Relaxed surfaces of CsCuHfSe3 (Cmcm)

Miller indices refer to the conventional cell with roughly a = 3.9 Å, b = 16.1 Å, c = 10.2 Å. A slab's termination, or an adsorbate's site, needn't be the most stable one. Unless it was free, the lattice is the bulk crystal's, which may come from another functional.

A (130) slab (8 Cs, 8 Cu, 8 Hf and 24 Se atoms), relaxed in r2SCAN with the first 22 atoms held:
48
Lattice="9.9549 0 0 0 10.2087 0 0 0 28.3682" pbc="T T F"
Cs 8.685 2.552 11.862
Se 5.675 0.506 12.086
Se 2.326 2.552 12.064
Se 5.675 4.599 12.086
Hf 3.072 0 12.606
Hf 3.072 5.104 12.606
Se 0.469 5.61 13.126
Se 3.818 7.657 13.148
Se 0.469 9.703 13.126
Cs 7.413 7.657 13.35
Cu 1.486 7.657 13.865
Cu 2.363 2.552 14.503
Cs 6.391 2.552 15.019
Se 3.38 0.506 15.242
Se 0.031 2.552 15.22
Se 3.38 4.599 15.242
Hf 0.777 0 15.762
Hf 0.777 5.104 15.762
Se 8.129 5.61 16.282
Se 1.523 7.657 16.304
Se 8.129 9.703 16.282
Cs 5.119 7.657 16.506
Cs 0.948 2.552 8.466
Se 7.842 0.462 8.828
Se 4.511 2.552 8.846
Cu 6.85 2.552 8.765
Se 7.842 4.642 8.828
Se 5.92 7.657 9.515
Hf 5.442 0.06 9.611
Hf 5.442 5.045 9.611
Cs 9.732 7.657 9.79
Se 2.786 5.576 9.967
Se 2.786 9.737 9.967
Cu 3.754 7.657 10.716
Cu 4.633 2.552 11.281
Cu 9.17 7.657 17.087
Cu 0.095 2.552 17.652
Se 1.063 0.472 18.401
Se 1.063 4.632 18.401
Cs 4.072 2.552 18.578
Hf 8.362 5.164 18.757
Hf 8.362 10.149 18.757
Se 7.884 2.552 18.853
Se 5.962 5.567 19.541
Se 9.292 7.657 19.523
Se 5.962 9.746 19.541
Cu 6.954 7.657 19.603
Cs 2.901 7.657 19.902

A (010) slab (4 Cs, 4 Cu, 4 Hf and 12 Se atoms), relaxed in r2SCAN:
24
Lattice="3.9022 0 0 0 10.2087 0 0 0 32.6393" pbc="T T F"
Cs 0 2.552 8.605
Se 1.951 0.476 10.502
Se 1.951 4.629 10.502
Se 0 7.657 11.342
Cu 1.951 2.552 11.745
Hf 0 5.154 12.313
Hf 0 10.159 12.313
Cu 1.951 7.657 12.814
Se 0 2.552 13.199
Se 1.951 5.619 14.104
Se 1.951 9.694 14.104
Cs 1.951 2.552 16.206
Cs 0 7.657 16.433
Se 0 0.514 18.535
Se 0 4.59 18.535
Se 1.951 7.657 19.441
Cu 0 2.552 19.826
Hf 1.951 0.049 20.326
Hf 1.951 5.055 20.326
Cu 0 7.657 20.895
Se 1.951 2.552 21.297
Se 0 5.58 22.137
Se 0 9.733 22.137
Cs 1.951 7.657 24.034

A (011) slab (6 Cs, 6 Cu, 6 Hf and 18 Se atoms), relaxed in r2SCAN:
36
Lattice="3.9022 0 0 0 19.0677 0 0 0 29.8938" pbc="T T F"
Cu 0 2.294 8.572
Se 1.951 3.521 8.792
Se 0 0.068 9.249
Se 1.951 9.225 10.081
Hf 1.951 1.431 10.489
Cs 0 5.913 10.465
Cs 0 15.877 10.735
Se 1.951 12.686 10.804
Hf 0 10.887 10.916
Se 0 2.609 12.019
Se 1.951 18.323 12.326
Cu 1.951 9.126 12.492
Cu 0 0.451 13.117
Se 0 10.373 13.397
Se 1.951 6.959 13.5
Se 0 15.885 14.364
Cs 1.951 3.276 14.892
Hf 0 8.136 14.947
Hf 1.951 17.67 14.947
Cs 1.951 12.996 15.002
Se 0 0.388 15.53
Se 1.951 9.313 16.394
Se 0 5.9 16.496
Cu 0 15.822 16.777
Cu 1.951 7.147 17.401
Se 1.951 17.017 17.567
Se 0 13.664 17.875
Hf 0 5.386 18.978
Se 1.951 3.586 19.09
Cs 0 0.396 19.159
Cs 0 10.359 19.429
Hf 1.951 14.841 19.405
Se 1.951 7.047 19.813
Se 0 16.205 20.645
Se 1.951 12.751 21.101
Cu 0 13.978 21.321

A (001) slab (8 Cs, 8 Cu, 8 Hf and 24 Se atoms), relaxed in r2SCAN:
48
Lattice="3.9022 0 0 0 16.1046 0 0 0 36.7974" pbc="T T F"
Se 1.951 8.991 7.883
Cu 0 7.823 8.339
Cs 0 11.885 8.321
Se 1.951 14.426 9.947
Se 0 6.275 10.088
Hf 1.951 8.068 10.389
Hf 0 15.924 11
Se 1.951 1.666 11.086
Se 0 9.836 11.169
Cs 0 4.099 13.106
Se 1.951 7.142 13.148
Cu 1.951 0.505 13.204
Cs 1.951 12.084 13.155
Cu 0 8.611 13.253
Se 0 15.104 13.367
Se 1.951 1.748 15.275
Se 0 9.873 15.287
Hf 1.951 8.033 15.566
Hf 0 0.041 16.084
Se 0 6.3 16.301
Se 1.951 14.308 16.377
Cs 1.951 3.978 18.312
Se 1.951 9 18.313
Cu 0 7.521 18.392
Cu 1.951 15.573 18.406
Se 0 0.947 18.484
Cs 0 12.031 18.486
Se 0 6.256 20.42
Se 1.951 14.353 20.497
Hf 1.951 8.093 20.713
Hf 0 16.085 21.231
Se 1.951 1.82 21.51
Se 0 9.8 21.523
Se 1.951 7.052 23.43
Cu 1.951 0.559 23.545
Cs 0 4.032 23.642
Cu 0 8.557 23.593
Se 0 15.194 23.65
Cs 1.951 12.151 23.691
Se 1.951 1.783 25.629
Se 0 9.718 25.711
Hf 1.951 7.872 25.797
Hf 0 0.016 26.409
Se 1.951 14.327 26.71
Se 0 6.374 26.85
Cs 1.951 3.832 28.477
Cu 1.951 15.875 28.458
Se 0 0.939 28.915

A (010) slab (8 Cs, 8 Cu, 8 Hf and 24 Se atoms), relaxed in r2SCAN:
48
Lattice="7.8044 0 0 0 10.2087 0 0 0 32.6393" pbc="T T F"
Cs 7.754 2.552 8.537
Cs 2.043 7.657 8.735
Se 1.963 0.512 10.482
Se 5.838 0.491 10.497
Se 1.963 4.593 10.482
Se 5.838 4.613 10.497
Se 3.971 7.657 11.412
Se 7.758 7.657 11.366
Cu 5.825 2.552 11.734
Cu 1.983 2.552 11.758
Hf 3.913 0.003 12.303
Hf 3.913 5.101 12.303
Hf 7.794 5.109 12.288
Hf 7.794 10.204 12.288
Cu 1.945 7.657 12.792
Cu 5.888 7.657 12.909
Se 0.002 2.552 13.192
Se 3.906 2.552 13.227
Se 1.947 5.618 14.079
Se 5.859 5.591 14.114
Se 1.947 9.695 14.079
Se 5.859 9.722 14.114
Cs 1.943 2.552 16.231
Cs 5.862 2.552 16.252
Cs 0.008 7.657 16.408
Cs 3.893 7.657 16.388
Se 3.897 0.486 18.525
Se 3.897 4.618 18.525
Se 0.004 0.513 18.56
Se 0.004 4.591 18.56
Se 1.949 7.657 19.448
Se 5.85 7.657 19.412
Cu 3.867 2.552 19.73
Cu 0.006 2.552 19.847
Hf 5.842 5.108 20.336
Hf 5.842 10.206 20.336
Hf 1.962 0.005 20.351
Hf 1.962 5.099 20.351
Cu 3.931 7.657 20.905
Cu 7.772 7.657 20.881
Se 5.785 2.552 21.227
Se 1.997 2.552 21.273
Se 3.918 5.595 22.143
Se 3.918 9.718 22.143
Se 7.793 5.616 22.157
Se 7.793 9.697 22.157
Cs 7.712 2.552 23.904
Cs 2.001 7.657 24.102
